Relaxed crystal structures

KAu3Ge2 (Cmcm), relaxed in r2SCAN:
{"group": "Cmcm", "cell": {"a": 10.896, "b": 8.233, "c": 6.033}, "sites": [["K", "4c", 0, 0.1565, 0.25], ["Au", "4c", 0, 0.5821, 0.25], ["Au", "8g", 0.1986, 0.7975, 0.25], ["Ge", "8e", 0.3103, 0, 0]]}

KAg3In2 (Cmcm), relaxed in r2SCAN:
{"group": "Cmcm", "cell": {"a": 11.264, "b": 9.289, "c": 5.885}, "sites": [["K", "4c", 0, 0.1798, 0.25], ["Ag", "4c", 0, 0.5637, 0.25], ["Ag", "8g", 0.2001, 0.7634, 0.25], ["In", "8e", 0.2846, 0, 0]]}

RbAg3In2 (Cmcm), relaxed in r2SCAN:
{"group": "Cmcm", "cell": {"a": 11.622, "b": 9.231, "c": 5.917}, "sites": [["Rb", "4c", 0, 0.1697, 0.25], ["Ag", "4c", 0, 0.5669, 0.25], ["Ag", "8g", 0.203, 0.7648, 0.25], ["In", "8e", 0.2924, 0, 0]]}

BaMg3Ag2 (Cmcm), relaxed in r2SCAN:
{"group": "Cmcm", "cell": {"a": 11.613, "b": 9.038, "c": 6.041}, "sites": [["Ba", "4c", 0, 0.1739, 0.25], ["Mg", "8e", 0.2787, 0, 0], ["Mg", "4c", 0, 0.5883, 0.25], ["Ag", "8g", 0.1919, 0.7669, 0.25]]}

KAg3Cd2 (Cmcm), relaxed in r2SCAN:
{"group": "Cmcm", "cell": {"a": 11.287, "b": 9.36, "c": 5.728}, "sites": [["K", "4c", 0, 0.18, 0.25], ["Ag", "4c", 0, 0.578, 0.25], ["Ag", "8g", 0.2006, 0.7625, 0.25], ["Cd", "8e", 0.2879, 0, 0]]}
